Relaxed structures: Fd-3m CoAl2O4(100) on R-3m Cs2O(10-14)

2 cells of CoAl2O4(100) on 2 of Cs2O(10-14), with [010] along [20-2-1]; the film is strained by +3.0% and −0.6% in the plane and −1.0% along its normal. The learned potential PET-MAD placed the film on the substrate, for up to three pairs of terminations. DFT then relaxed up to 6 Å on each side of the interface, with the rest of the substrate held and the rest of the film rigid, and the same atoms of each slab alone.

The interface (36 Al, 18 Co, 28 Cs and 86 O atoms), relaxed in r2SCAN+rVV10:
168
Lattice="0 8.0178 0 -8.3093 0 0 0 0 51.84" pbc="T T F"
Cs -6.251 0.737 6.684
Cs -2.096 0.737 6.684
Cs -6.241 4.386 6.991
Cs -2.086 4.386 6.991
O -4.178 2.345 7.359
O -0.023 2.345 7.359
O -6.236 5.192 9.708
O -2.081 5.192 9.708
Cs -4.16 7.126 9.781
Cs -0.005 7.126 9.781
Cs -8.308 3.229 9.942
Cs -4.153 3.229 9.942
Cs -6.232 5.491 12.601
Cs -2.077 5.491 12.601
Cs -6.232 1.339 12.707
Cs -2.077 1.339 12.707
O -4.155 7.424 12.654
O 0 7.424 12.654
O -6.232 1.559 15.537
O -2.077 1.559 15.537
Cs -4.155 7.644 15.484
Cs 0 7.644 15.484
Cs -4.155 3.492 15.59
Cs 0 3.492 15.59
Cs -6.232 1.779 18.366
Cs -2.077 1.779 18.366
O -4.155 3.712 18.42
O 0 3.712 18.42
Cs -6.232 5.645 18.473
Cs -2.077 5.645 18.473
Cs -8.301 7.921 21.083
O -6.158 6.014 21.249
Cs -8.28 4.037 21.259
Cs -4.176 4.04 21.277
O -2.102 5.941 21.325
Cs -4.127 7.892 21.421
O -0.072 0.804 23.63
Cs -6.419 6.515 24.098
Cs -1.851 6.625 24.148
Cs -2.07 2.509 24.304
O -4.225 0.379 24.366
Cs -6.636 2.466 24.809
Al -4.24 0.377 26.056
O -8.256 6.157 26.479
O -3.993 1.999 26.602
O -0.522 3.08 26.898
O -4.533 6.917 26.856
Al -0.459 4.741 27.233
Co -7.651 7.28 27.872
Co -3.649 3.109 27.971
Al -4.293 6.646 28.623
Al -0.165 2.547 28.686
O -6.607 2.762 28.688
O -2.36 6.708 28.664
O -0.306 0.646 28.827
O -8.265 4.572 28.898
O -4.466 4.631 28.86
O -6.267 6.409 28.929
O -4.069 0.435 28.982
O -2.119 2.399 28.964
Al -2.277 0.477 29.054
Al -6.367 4.506 29.066
Co -5.35 1.632 29.697
Co -1.257 5.722 29.889
O -0.264 2.463 30.667
O -4.417 6.438 30.693
Al -0.07 0.602 30.839
O -1.978 0.657 30.839
Al -2.181 2.577 30.842
Al -4.24 4.597 30.835
O -6.178 4.684 30.84
Al -6.306 6.612 30.835
O -6.473 0.493 30.907
O -4.124 2.701 30.921
O -2.321 4.483 30.927
O -8.257 6.721 30.931
Co -7.418 3.536 31.834
Co -3.269 7.552 31.812
O -8.255 0.496 32.722
O -2.32 2.693 32.723
O -4.101 4.505 32.722
O -6.474 6.702 32.723
Al -6.327 0.592 32.827
Al -4.249 2.596 32.825
Al -2.172 4.601 32.827
Al -0.094 6.605 32.825
O -4.397 0.689 32.93
O -6.178 2.501 32.93
O -0.242 4.698 32.93
O -2.023 6.51 32.93
Co -1.133 1.594 33.824
Co -5.288 5.603 33.824
O -6.197 0.707 34.719
O -4.379 2.481 34.717
O -2.042 4.716 34.719
O -0.224 6.49 34.717
Al -4.248 0.592 34.822
Al -6.327 2.596 34.823
Al -0.094 4.6 34.822
Al -2.172 6.605 34.823
O -2.301 0.477 34.928
O -8.275 2.711 34.925
O -6.456 4.486 34.928
O -4.12 6.72 34.925
Co -3.212 3.598 35.82
Co -7.367 7.607 35.82
O -4.101 0.496 36.714
O -6.474 2.693 36.715
O -8.255 4.505 36.714
O -2.32 6.702 36.715
Al -2.172 0.592 36.819
Al -0.094 2.596 36.817
Al -6.327 4.601 36.819
Al -4.249 6.605 36.817
O -0.242 0.689 36.922
O -2.023 2.501 36.922
O -4.397 4.698 36.922
O -6.178 6.51 36.922
Co -5.288 1.594 37.816
Co -1.133 5.603 37.816
O -2.042 0.707 38.711
O -0.224 2.481 38.709
O -6.197 4.716 38.711
O -4.379 6.49 38.709
Al -0.094 0.592 38.814
Al -2.172 2.596 38.815
Al -4.248 4.6 38.814
Al -6.327 6.605 38.815
O -6.456 0.477 38.92
O -4.12 2.711 38.917
O -2.301 4.486 38.92
O -8.275 6.72 38.917
Co -7.425 3.658 39.802
Co -3.27 7.666 39.802
O -8.254 0.5 40.709
O -2.311 2.704 40.72
O -4.099 4.509 40.709
O -6.465 6.713 40.72
Al -6.32 0.578 40.803
O -6.215 2.478 40.796
Al -4.248 2.594 40.806
Al -2.165 4.586 40.803
O -2.06 6.487 40.796
Al -0.094 6.603 40.806
O -4.424 0.716 40.958
O -0.27 4.725 40.958
Co -1.031 1.716 41.805
Co -5.186 5.725 41.805
Al -6.408 2.67 42.576
Al -2.254 6.679 42.576
O -4.483 2.572 42.665
O -0.329 6.581 42.665
O -2.197 0.491 42.844
O -6.269 0.761 42.817
O -6.352 4.5 42.844
O -2.114 4.77 42.817
O -8.192 2.824 42.891
O -4.037 6.833 42.891
Al -4.305 0.664 43.013
Al -0.15 4.673 43.013
Co -3.628 3.966 43.806
Co -7.782 7.975 43.806
Al -2.138 0.81 44.613
Al -6.293 4.819 44.613
O -3.805 1.058 44.726
O -7.959 5.067 44.726
O -0.59 0.514 45.165
O -4.744 4.523 45.165

The strained slab of Fd-3m CoAl2O4(100) alone (36 Al, 18 Co and 72 O atoms), relaxed in r2SCAN+rVV10:
126
Lattice="0 8.0178 0 -8.3093 0 0 0 0 32" pbc="T T F"
O -4.065 2.144 6.662
O -8.22 6.153 6.662
O -0.483 2.945 7.111
O -4.639 6.954 7.111
Al -4.432 0.601 7.207
Al -0.277 4.61 7.207
Co -3.521 3.225 8.031
Co -7.675 7.234 8.032
Al -0.155 2.527 8.848
Al -4.31 6.536 8.848
O -6.59 2.734 8.947
O -2.436 6.743 8.947
O -4.09 0.551 8.986
O -8.245 4.56 8.986
O -0.305 0.612 9.063
O -4.46 4.621 9.063
O -2.126 2.396 9.157
O -6.28 6.404 9.157
Al -2.229 0.487 9.256
Al -6.384 4.496 9.256
Co -5.378 1.67 10.002
Co -1.224 5.679 10.001
O -0.273 2.457 10.871
O -4.427 6.466 10.871
Al -0.084 0.59 11.033
O -2.019 0.667 11.039
Al -2.177 2.589 11.034
Al -4.239 4.599 11.033
O -6.174 4.676 11.039
Al -6.331 6.597 11.034
O -6.477 0.481 11.119
O -4.122 2.696 11.133
O -2.322 4.49 11.119
O -8.277 6.705 11.133
Co -7.425 3.53 12.03
Co -3.27 7.539 12.03
O -8.261 0.487 12.922
O -2.325 2.684 12.923
O -4.106 4.496 12.922
O -6.48 6.693 12.923
Al -6.333 0.583 13.027
Al -4.255 2.587 13.025
Al -2.178 4.592 13.027
Al -0.1 6.596 13.025
O -4.403 0.68 13.13
O -6.183 2.492 13.13
O -0.248 4.689 13.13
O -2.029 6.501 13.13
Co -1.139 1.585 14.024
Co -5.294 5.593 14.024
O -6.203 0.698 14.919
O -4.385 2.472 14.917
O -2.048 4.707 14.919
O -0.23 6.481 14.917
Al -4.254 0.583 15.022
Al -6.333 2.587 15.023
Al -0.1 4.591 15.022
Al -2.178 6.596 15.023
O -2.307 0.468 15.127
O -8.281 2.702 15.125
O -6.462 4.477 15.127
O -4.126 6.711 15.125
Co -3.218 3.589 16.02
Co -7.372 7.598 16.02
O -4.106 0.487 16.914
O -6.48 2.684 16.915
O -8.261 4.496 16.914
O -2.325 6.693 16.915
Al -2.178 0.583 17.019
Al -0.1 2.587 17.017
Al -6.333 4.592 17.019
Al -4.255 6.596 17.017
O -0.248 0.68 17.122
O -2.029 2.492 17.122
O -4.403 4.689 17.122
O -6.183 6.501 17.122
Co -5.294 1.585 18.016
Co -1.139 5.593 18.016
O -2.048 0.698 18.911
O -0.23 2.472 18.909
O -6.203 4.707 18.911
O -4.385 6.481 18.909
Al -0.1 0.583 19.014
Al -2.178 2.587 19.015
Al -4.254 4.591 19.014
Al -6.333 6.596 19.015
O -6.461 0.468 19.119
O -4.126 2.702 19.117
O -2.307 4.477 19.119
O -8.281 6.711 19.117
Co -7.431 3.648 20.002
Co -3.276 7.657 20.002
O -8.259 0.491 20.908
O -2.317 2.695 20.92
O -4.105 4.5 20.908
O -6.471 6.704 20.92
Al -6.326 0.569 21.003
O -6.221 2.469 20.996
Al -4.254 2.585 21.006
Al -2.171 4.577 21.003
O -2.066 6.478 20.996
Al -0.099 6.594 21.006
O -4.43 0.707 21.158
O -0.275 4.716 21.158
Co -1.037 1.708 22.005
Co -5.192 5.716 22.005
Al -6.414 2.661 22.776
Al -2.26 6.67 22.776
O -4.489 2.563 22.865
O -0.334 6.572 22.865
O -2.203 0.482 23.044
O -6.275 0.752 23.017
O -6.358 4.491 23.044
O -2.12 4.761 23.017
O -8.198 2.815 23.091
O -4.043 6.824 23.091
Al -4.311 0.655 23.213
Al -0.156 4.663 23.213
Co -3.634 3.957 24.005
Co -7.788 7.966 24.005
Al -2.144 0.801 24.813
Al -6.299 4.81 24.813
O -3.811 1.049 24.926
O -7.965 5.058 24.926
O -0.595 0.505 25.365
O -4.75 4.514 25.365
